Relaxed structures from a DFT study of these cases:
- bis(ethylcyclopentadienyl)ruthenium adsorbed on a full inhibitor layer of 3-hexyne (bound by hexyne → C6H9* + ½ H2; 2.8 per nm²) on bare TiN(100)
- bis(ethylcyclopentadienyl)ruthenium adsorbed on a full inhibitor layer of 3-hexyne (bound by hexyne → C6H9* + ½ H2; 2.8 per nm²), less one molecule per cell, on bare TiN(100)
- the reaction Ru(EtCp)2 → C14H17Ru* + H* (by C-H scission, on the surface's metal atoms; Ru(EtCp)2 = bis(ethylcyclopentadienyl)ruthenium) at a full inhibitor layer of 3-hexyne (bound by hexyne → C6H9* + ½ H2; 2.8 per nm²), less one molecule per cell, on bare TiN(100)

They can include metastable forms and reference structures, such as a clean host or a free molecule. Learned potentials proposed many of the starting structures, and made any amorphous part.

A slab (C38H54N80RuTi80), relaxed in r2SCAN+rVV10 with the first 80 atoms held:
253
Lattice="13.3585 0 0 0 13.3585 0 0 0 27.5" pbc="T T F"
N 0 0 6
N 6.679 0 6
Ti 4.676 0.668 6
Ti 11.355 0.668 6
N 2.672 1.336 6
N 9.351 1.336 6
Ti 0.668 2.004 6
Ti 7.347 2.004 6
N 5.343 2.672 6
N 12.023 2.672 6
Ti 3.34 3.34 6
Ti 10.019 3.34 6
N 1.336 4.008 6
N 8.015 4.008 6
Ti 6.011 4.676 6
Ti 12.691 4.676 6
N 4.008 5.343 6
N 10.687 5.343 6
Ti 2.004 6.011 6
Ti 8.683 6.011 6
N 0 6.679 6
N 6.679 6.679 6
Ti 4.676 7.347 6
Ti 11.355 7.347 6
N 2.672 8.015 6
N 9.351 8.015 6
Ti 0.668 8.683 6
Ti 7.347 8.683 6
N 5.343 9.351 6
N 12.023 9.351 6
Ti 3.34 10.019 6
Ti 10.019 10.019 6
N 1.336 10.687 6
N 8.015 10.687 6
Ti 6.011 11.355 6
Ti 12.691 11.355 6
N 4.008 12.023 6
N 10.687 12.023 6
Ti 2.004 12.691 6
Ti 8.683 12.691 6
Ti 0 0 8.112
Ti 6.679 0 8.112
N 4.676 0.668 8.112
N 11.355 0.668 8.112
Ti 2.672 1.336 8.112
Ti 9.351 1.336 8.112
N 0.668 2.004 8.112
N 7.347 2.004 8.112
Ti 5.343 2.672 8.112
Ti 12.023 2.672 8.112
N 3.34 3.34 8.112
N 10.019 3.34 8.112
Ti 1.336 4.008 8.112
Ti 8.015 4.008 8.112
N 6.011 4.676 8.112
N 12.691 4.676 8.112
Ti 4.008 5.343 8.112
Ti 10.687 5.343 8.112
N 2.004 6.011 8.112
N 8.683 6.011 8.112
Ti 0 6.679 8.112
Ti 6.679 6.679 8.112
N 4.676 7.347 8.112
N 11.355 7.347 8.112
Ti 2.672 8.015 8.112
Ti 9.351 8.015 8.112
N 0.668 8.683 8.112
N 7.347 8.683 8.112
Ti 5.343 9.351 8.112
Ti 12.023 9.351 8.112
N 3.34 10.019 8.112
N 10.019 10.019 8.112
Ti 1.336 10.687 8.112
Ti 8.015 10.687 8.112
N 6.011 11.355 8.112
N 12.691 11.355 8.112
Ti 4.008 12.023 8.112
Ti 10.687 12.023 8.112
N 2.004 12.691 8.112
N 8.683 12.691 8.112
N 13.351 -0.001 10.242
Ti 4.702 0.658 10.222
Ti 11.338 0.689 10.246
N 2.674 1.333 10.236
Ti 0.648 2.001 10.222
Ti 7.366 1.981 10.222
N 5.35 2.677 10.236
Ti 10.048 3.341 10.238
Ti 3.346 3.362 10.213
N 1.335 4.017 10.239
N 8.016 4.008 10.24
Ti 5.99 4.71 10.219
Ti 12.666 4.664 10.217
N 4.005 5.354 10.245
Ti 2.039 6.039 10.236
Ti 8.692 6.016 10.242
N 0.008 6.685 10.244
Ti 11.349 7.325 10.229
N 2.676 8.018 10.237
N 9.344 8.015 10.248
Ti 0.702 8.714 10.222
Ti 7.318 8.674 10.246
N 12.02 9.345 10.245
Ti 9.99 10.023 10.235
Ti 6.034 11.349 10.248
Ti 12.719 11.344 10.215
N 4.012 12.014 10.249
N 10.684 12.025 10.245
Ti 1.994 12.654 10.214
Ti 8.652 12.694 10.234
N 6.675 13.356 10.245
N 9.354 1.334 10.253
N 12.028 2.666 10.252
N 10.683 5.34 10.251
N 6.679 6.681 10.261
Ti 4.67 7.362 10.252
N 5.336 9.357 10.263
Ti 3.331 9.996 10.251
N 1.344 10.687 10.258
N 8.013 10.679 10.255
Ti 2.673 1.344 12.211
Ti 5.343 2.672 12.223
Ti 1.34 4.009 12.224
Ti 8.017 4.017 12.221
Ti 13.356 6.681 12.226
Ti 9.355 8.002 12.247
Ti 12.021 9.352 12.228
Ti 4.006 12.03 12.24
Ti 10.68 12.028 12.227
Ti 0.005 13.349 12.241
N 0.695 1.992 12.336
N 7.341 2.037 12.297
N 9.999 3.321 12.325
N 6.022 4.647 12.301
N 12.718 4.7 12.289
N 1.988 6.003 12.346
N 4.674 7.37 12.337
N 7.357 8.657 12.33
N 12.668 11.349 12.31
N 6.005 11.385 12.327
N 2.017 12.716 12.311
N 8.691 12.674 12.331
Ti 6.671 0.016 12.411
N 4.66 0.677 12.362
N 11.363 0.656 12.38
Ti 9.335 1.33 12.362
Ti 12.052 2.667 12.378
N 3.335 3.329 12.354
Ti 4.001 5.332 12.385
Ti 10.703 5.308 12.399
N 8.686 6 12.377
Ti 6.651 6.653 12.398
N 11.362 7.348 12.381
Ti 2.66 8.027 12.443
N 0.65 8.691 12.354
N 3.328 10.041 12.392
N 10.03 10.013 12.359
Ti 8.007 10.68 12.363
Ti 5.353 9.355 12.451
Ti 1.318 10.706 12.529
H 2.565 7.916 14.165
C 6.738 0.302 14.63
C 4.017 5.309 14.64
C 1.082 11.308 14.595
C 12.516 2.884 14.67
C 10.803 4.872 14.692
C 5.585 9.546 14.671
C 7.904 0.778 14.82
C 9.195 1.182 14.841
C 11.661 3.789 14.768
C 5.155 5.823 14.8
C 6.428 6.325 14.773
C 6.755 10.036 14.816
C 8.041 10.448 14.829
H 7.576 4.486 14.907
H 9.767 4.584 14.861
H 8.941 8.483 14.898
H 12.226 11.621 14.853
H 9.397 2.246 14.976
H 2.353 4.053 15.024
H 6.511 7.397 14.971
H 10.115 9.816 14.981
H 8.215 11.511 14.999
H 10.096 12.581 15
H 11.252 0.562 15.055
H 1.11 2.26 15.134
H 13.305 0.983 15.217
H 10.637 6.978 15.178
H 0.589 7.677 15.192
H 2.09 5.765 15.303
H 8.488 5.969 15.256
H 12.273 6.343 15.257
C 9.121 9.492 15.296
C 13.222 11.733 15.255
C 10.261 0.242 15.368
H 4.768 0.625 15.35
C 2.82 4.957 15.441
C 7.526 5.479 15.379
H 3.177 11.462 15.396
C 0.083 2.042 15.454
C 11.23 6.107 15.463
H 3.612 9.519 15.474
C 2.118 11.635 15.542
H 5.32 12.331 15.455
C 5.642 0.01 15.606
H 4.506 8.076 15.711
C 4.609 9.167 15.74
C 0.505 8.089 16.187
H 7.372 5.298 16.449
H 11.693 8.62 16.417
H 9.128 9.392 16.387
H 10.25 0.185 16.462
H 11.141 5.98 16.549
Ru 0.752 10.22 16.497
C 0.156 12.282 16.549
C 1.575 12.23 16.73
C 12.695 8.616 16.819
C 3.109 4.748 16.925
H 2.625 7.992 16.867
C 13.302 2.268 16.957
C 6.047 0.231 17.06
H 3.801 3.916 17.071
C 1.609 8.291 17.067
C 5.006 9.633 17.136
H 6.376 1.261 17.212
H 0.06 3.327 17.191
H 5.134 10.718 17.163
H 12.313 1.957 17.299
H 12.793 12.671 17.253
H 6.878 12.931 17.324
H 3.567 5.644 17.351
H 5.954 9.185 17.442
H 0.696 1.703 17.509
H 2.192 4.538 17.479
H 5.221 0.03 17.743
H 2.685 0.425 17.658
H 4.244 9.368 17.873
C 2.371 12.755 17.883
H 3.292 12.169 17.956
C 13.07 9.156 18.09
C 1.122 8.946 18.238
H 11.328 10.261 18.591
H 1.71 9.23 19.099
C 12.131 9.724 19.105
C 1.64 12.73 19.218
H 0.732 13.337 19.191
H 10.984 7.904 19.398
H 1.349 11.709 19.469
H 12.656 10.46 19.719
C 11.534 8.632 19.997
H 2.273 13.117 20.018
H 12.321 8.095 20.531
H 10.849 9.055 20.733
